Relaxed structures: P-3m1 CaMg2N2(0001) on R-3m RbHoSe2(10-14)

11 cells of CaMg2N2(0001) on 3 of RbHoSe2(10-14), with [5-4-10] along [20-2-1]; the film is strained by +1.7% and −3.6% in the plane and +0.8% along its normal. The learned potential PET-MAD placed the film on the substrate, for up to three pairs of terminations. DFT then relaxed up to 6 Å on each side of the interface, with the rest of the substrate held and the rest of the film rigid, and the same atoms of each slab alone.

The interface (33 Ca, 18 Ho, 66 Mg, 66 N, 18 Rb and 36 Se atoms), relaxed in r2SCAN+rVV10:
237
Lattice="0 9.2543 0 -12.5285 0 0 0 0 50.4" pbc="T T F"
Se -12.527 2.468 7.607
Se -8.351 2.468 7.607
Se -4.175 2.468 7.607
Rb -10.435 8.978 7.596
Rb -6.259 8.978 7.596
Rb -2.083 8.978 7.596
Ho -10.442 4.283 8.094
Ho -6.266 4.283 8.094
Ho -2.09 4.283 8.094
Se -8.353 6.285 8.056
Se -4.177 6.285 8.056
Se 0 6.285 8.056
Rb -8.352 1.654 10.923
Rb -4.176 1.654 10.923
Rb 0.001 1.654 10.923
Se -10.441 4.351 10.854
Se -6.265 4.351 10.854
Se -2.089 4.351 10.854
Ho -8.354 6.362 10.94
Ho -4.178 6.362 10.94
Ho -0.002 6.362 10.94
Se -10.442 8.289 11.149
Se -6.266 8.289 11.149
Se -2.089 8.289 11.149
Se -8.352 6.275 13.851
Se -4.176 6.275 13.851
Se 0 6.275 13.851
Rb -10.441 3.6 14.071
Rb -6.264 3.6 14.071
Rb -2.088 3.6 14.071
Ho -10.441 8.228 14.071
Ho -6.264 8.228 14.071
Ho -2.088 8.228 14.071
Se -8.352 0.926 14.291
Se -4.176 0.926 14.291
Se 0 0.926 14.291
Se -10.441 8.159 16.937
Se -6.264 8.159 16.937
Se -2.088 8.159 16.937
Ho -8.352 0.858 17.158
Ho -4.176 0.858 17.158
Ho 0 0.858 17.158
Rb -8.352 5.485 17.158
Rb -4.176 5.485 17.158
Rb 0 5.485 17.158
Se -10.441 2.811 17.378
Se -6.264 2.811 17.378
Se -2.088 2.811 17.378
Se -8.372 0.807 20.022
Se -4.166 0.79 20.012
Se -0.005 0.802 20.018
Ho -6.219 2.728 20.241
Ho -10.504 2.751 20.238
Rb -2.091 7.323 20.172
Rb -10.482 7.365 20.16
Ho -2.09 2.8 20.279
Rb -6.229 7.366 20.291
Se -8.356 4.692 20.352
Se -4.198 4.659 20.493
Se 0 4.675 20.477
Ho -8.373 4.737 23.04
Rb -12.467 0.066 23.199
Rb -8.372 0.072 23.233
Rb -4.271 0.093 23.202
Se -2.031 2.642 23.194
Se -6.346 2.713 23.188
Se -10.415 2.818 23.352
Se -10.403 6.686 23.412
Se -2.212 6.733 23.384
Ho -4.092 4.564 23.578
Ho -0.075 4.858 23.579
Se -6.367 6.537 23.761
N -3.874 4.333 25.75
N -0.239 4.983 25.766
Mg -2.229 5.797 25.862
Mg -3.359 2.263 25.964
Mg -11.207 6.529 25.971
Mg -6.797 1.474 26.092
Mg -12.499 2.938 26.12
Mg -5.885 4.857 26.116
Mg -7.914 7.223 26.164
Mg -10.257 0.579 26.264
Mg -9.19 3.849 26.272
Mg -4.601 8.036 26.287
Mg -1.192 8.947 26.309
N -8.311 0.003 26.709
N -4.883 0.854 26.727
N -11.776 8.412 26.841
N -1.544 1.708 26.923
N -7.235 3.367 26.915
N -9.471 5.844 26.944
N -10.668 2.491 27.046
N -2.647 7.537 27.004
N -6.071 6.709 27.125
Ca -3.101 0.296 28.392
Ca -8.744 1.919 28.435
Ca -5.459 2.695 28.44
Ca -9.896 7.776 28.404
Ca -6.534 8.651 28.413
Ca -12.141 1.108 28.455
Ca -1.923 3.492 28.537
Ca -10.935 4.466 28.456
Ca -7.591 5.315 28.452
Ca -4.179 6.211 28.468
Ca -0.772 7.062 28.468
N -3.484 2.186 30.032
N -2.349 5.512 30.032
N -10.331 0.486 30.096
N -6.903 1.341 30.066
N -0.112 3.015 30.071
N -9.211 3.856 30.107
N -5.769 4.674 30.088
N -11.478 6.37 30.057
N -8.066 7.23 30.104
N -4.631 8.062 30.094
N -1.208 8.882 30.09
Mg -4.986 0.773 30.634
Mg -1.567 1.588 30.648
Mg -10.684 2.465 30.629
Mg -7.28 3.317 30.644
Mg -3.866 4.149 30.635
Mg -0.426 4.994 30.634
Mg -9.537 5.841 30.643
Mg -6.132 6.677 30.615
Mg -2.708 7.523 30.624
Mg -11.802 8.357 30.641
Mg -8.411 9.197 30.641
Mg -10.345 0.479 32.347
Mg -6.928 1.32 32.347
Mg -3.511 2.161 32.347
Mg -0.095 3.002 32.347
Mg -9.206 3.844 32.347
Mg -5.789 4.685 32.347
Mg -2.373 5.526 32.347
Mg -11.484 6.368 32.347
Mg -8.067 7.209 32.347
Mg -4.65 8.05 32.347
Mg -1.234 8.892 32.347
N -4.998 0.777 32.912
N -1.582 1.618 32.912
N -10.693 2.46 32.912
N -7.276 3.301 32.912
N -3.86 4.142 32.912
N -0.443 4.984 32.912
N -9.554 5.825 32.912
N -6.137 6.666 32.912
N -2.72 7.508 32.912
N -11.832 8.349 32.912
N -8.415 9.19 32.912
Ca -3.118 0.205 34.539
Ca -12.229 1.047 34.539
Ca -8.812 1.888 34.539
Ca -5.396 2.729 34.539
Ca -1.979 3.571 34.539
Ca -11.09 4.412 34.539
Ca -7.673 5.253 34.539
Ca -4.257 6.095 34.539
Ca -0.84 6.936 34.539
Ca -9.951 7.777 34.539
Ca -6.535 8.618 34.539
N -10.348 0.476 36.165
N -6.931 1.317 36.165
N -3.514 2.158 36.165
N -0.097 3 36.165
N -9.209 3.841 36.165
N -5.792 4.682 36.165
N -2.375 5.524 36.165
N -11.487 6.365 36.165
N -8.07 7.206 36.165
N -4.653 8.047 36.165
N -1.236 8.889 36.165
Mg -5.001 0.774 36.73
Mg -1.585 1.615 36.73
Mg -10.696 2.456 36.73
Mg -7.279 3.298 36.73
Mg -3.862 4.139 36.73
Mg -0.446 4.98 36.73
Mg -9.557 5.822 36.73
Mg -6.14 6.663 36.73
Mg -2.723 7.504 36.73
Mg -11.835 8.345 36.73
Mg -8.418 9.187 36.73
Mg -10.363 0.467 38.429
Mg -6.946 1.309 38.429
Mg -3.529 2.15 38.429
Mg -0.112 2.991 38.429
Mg -9.224 3.833 38.429
Mg -5.807 4.674 38.429
Mg -2.39 5.515 38.429
Mg -11.502 6.357 38.429
Mg -8.085 7.198 38.429
Mg -4.668 8.039 38.429
Mg -1.251 8.88 38.429
N -5.016 0.765 38.976
N -1.599 1.606 38.976
N -10.711 2.448 38.976
N -7.294 3.289 38.976
N -3.877 4.13 38.976
N -0.461 4.972 38.976
N -9.572 5.813 38.976
N -6.155 6.654 38.976
N -2.738 7.495 38.976
N -11.85 8.337 38.976
N -8.433 9.178 38.976
Ca -3.176 0.167 40.618
Ca -12.287 1.008 40.618
Ca -8.871 1.85 40.618
Ca -5.454 2.691 40.618
Ca -2.037 3.532 40.618
Ca -11.149 4.373 40.618
Ca -7.732 5.215 40.618
Ca -4.315 6.056 40.618
Ca -0.898 6.897 40.618
Ca -10.009 7.739 40.618
Ca -6.593 8.58 40.618
N -10.436 0.415 42.226
N -7.019 1.256 42.226
N -3.602 2.097 42.226
N -0.185 2.939 42.226
N -9.297 3.78 42.226
N -5.88 4.621 42.226
N -2.463 5.463 42.226
N -11.575 6.304 42.226
N -8.158 7.145 42.226
N -4.741 7.987 42.226
N -1.324 8.828 42.226
Mg -5.104 0.705 42.828
Mg -1.687 1.546 42.828
Mg -10.799 2.388 42.828
Mg -7.382 3.229 42.828
Mg -3.965 4.07 42.828
Mg -0.548 4.912 42.828
Mg -9.66 5.753 42.828
Mg -6.243 6.594 42.828
Mg -2.826 7.435 42.828
Mg -11.938 8.277 42.828
Mg -8.521 9.118 42.828

The strained slab of P-3m1 CaMg2N2(0001) alone (33 Ca, 66 Mg and 66 N atoms), relaxed in r2SCAN+rVV10:
165
Lattice="0 9.2543 0 -12.5285 0 0 0 0 30.24" pbc="T T F"
Mg -10.26 0.542 6.827
Mg -6.843 1.383 6.827
Mg -3.426 2.225 6.827
Mg -0.01 3.066 6.828
Mg -9.121 3.907 6.828
Mg -5.704 4.748 6.827
Mg -2.288 5.59 6.827
Mg -11.399 6.431 6.827
Mg -7.982 7.272 6.828
Mg -4.566 8.114 6.828
Mg -1.149 8.955 6.828
N -4.929 0.83 7.438
N -1.512 1.671 7.438
N -10.624 2.513 7.438
N -7.207 3.354 7.438
N -3.79 4.195 7.438
N -0.373 5.037 7.438
N -9.485 5.878 7.438
N -6.068 6.719 7.438
N -2.651 7.56 7.438
N -11.763 8.402 7.438
N -8.346 9.243 7.438
Ca -3.071 0.243 9.035
Ca -12.182 1.084 9.034
Ca -8.766 1.925 9.035
Ca -5.349 2.766 9.035
Ca -1.932 3.607 9.035
Ca -11.043 4.449 9.035
Ca -7.626 5.291 9.034
Ca -4.21 6.132 9.034
Ca -0.793 6.972 9.035
Ca -9.905 7.814 9.035
Ca -6.488 8.655 9.035
N -10.34 0.485 10.66
N -6.923 1.327 10.66
N -3.506 2.168 10.66
N -0.09 3.009 10.66
N -9.201 3.85 10.66
N -5.785 4.691 10.66
N -2.368 5.533 10.66
N -11.479 6.374 10.66
N -8.062 7.216 10.66
N -4.646 8.057 10.66
N -1.229 8.898 10.66
Mg -4.997 0.781 11.223
Mg -1.58 1.623 11.223
Mg -10.692 2.464 11.223
Mg -7.275 3.305 11.223
Mg -3.858 4.147 11.223
Mg -0.441 4.988 11.223
Mg -9.553 5.829 11.223
Mg -6.136 6.67 11.223
Mg -2.719 7.512 11.223
Mg -11.831 8.353 11.223
Mg -8.414 9.194 11.223
Mg -10.355 0.477 12.929
Mg -6.938 1.319 12.929
Mg -3.521 2.16 12.929
Mg -0.104 3.001 12.929
Mg -9.216 3.843 12.929
Mg -5.799 4.684 12.929
Mg -2.382 5.525 12.929
Mg -11.494 6.366 12.929
Mg -8.077 7.208 12.929
Mg -4.66 8.049 12.929
Mg -1.243 8.89 12.929
N -5.008 0.776 13.494
N -1.591 1.617 13.494
N -10.703 2.458 13.494
N -7.286 3.3 13.494
N -3.869 4.141 13.494
N -0.452 4.982 13.494
N -9.564 5.824 13.494
N -6.147 6.665 13.494
N -2.73 7.506 13.494
N -11.842 8.348 13.494
N -8.425 9.189 13.494
Ca -3.127 0.204 15.121
Ca -12.239 1.046 15.121
Ca -8.822 1.887 15.121
Ca -5.405 2.728 15.121
Ca -1.988 3.57 15.121
Ca -11.1 4.411 15.121
Ca -7.683 5.252 15.121
Ca -4.266 6.093 15.121
Ca -0.85 6.935 15.121
Ca -9.961 7.776 15.121
Ca -6.544 8.617 15.121
N -10.358 0.475 16.748
N -6.941 1.316 16.748
N -3.524 2.157 16.748
N -0.107 2.998 16.748
N -9.219 3.84 16.748
N -5.802 4.681 16.748
N -2.385 5.522 16.748
N -11.497 6.364 16.748
N -8.08 7.205 16.748
N -4.663 8.046 16.748
N -1.246 8.888 16.748
Mg -5.011 0.773 17.312
Mg -1.594 1.614 17.312
Mg -10.706 2.455 17.312
Mg -7.289 3.296 17.312
Mg -3.872 4.138 17.312
Mg -0.455 4.979 17.312
Mg -9.567 5.82 17.312
Mg -6.15 6.662 17.312
Mg -2.733 7.503 17.312
Mg -11.845 8.344 17.312
Mg -8.428 9.186 17.312
Mg -10.373 0.466 19.012
Mg -6.956 1.308 19.012
Mg -3.539 2.149 19.012
Mg -0.122 2.99 19.012
Mg -9.234 3.832 19.012
Mg -5.817 4.673 19.012
Mg -2.4 5.514 19.012
Mg -11.512 6.355 19.012
Mg -8.095 7.197 19.012
Mg -4.678 8.038 19.012
Mg -1.261 8.879 19.012
N -5.026 0.764 19.559
N -1.609 1.605 19.559
N -10.721 2.446 19.559
N -7.304 3.288 19.559
N -3.887 4.129 19.559
N -0.47 4.97 19.559
N -9.582 5.812 19.559
N -6.165 6.653 19.559
N -2.748 7.494 19.559
N -11.86 8.336 19.559
N -8.443 9.177 19.559
Ca -3.186 0.166 21.2
Ca -12.297 1.007 21.2
Ca -8.88 1.848 21.2
Ca -5.463 2.69 21.2
Ca -2.047 3.531 21.2
Ca -11.158 4.372 21.2
Ca -7.741 5.214 21.2
Ca -4.324 6.055 21.2
Ca -0.908 6.896 21.2
Ca -10.019 7.737 21.2
Ca -6.603 8.579 21.2
N -10.446 0.414 22.808
N -7.029 1.255 22.808
N -3.612 2.096 22.808
N -0.195 2.938 22.808
N -9.307 3.779 22.808
N -5.89 4.62 22.808
N -2.473 5.461 22.808
N -11.585 6.303 22.808
N -8.168 7.144 22.808
N -4.751 7.985 22.808
N -1.334 8.827 22.808
Mg -5.114 0.704 23.41
Mg -1.697 1.545 23.41
Mg -10.808 2.386 23.41
Mg -7.391 3.228 23.41
Mg -3.975 4.069 23.41
Mg -0.558 4.91 23.41
Mg -9.669 5.752 23.41
Mg -6.253 6.593 23.41
Mg -2.836 7.434 23.41
Mg -11.947 8.275 23.41
Mg -8.53 9.117 23.41
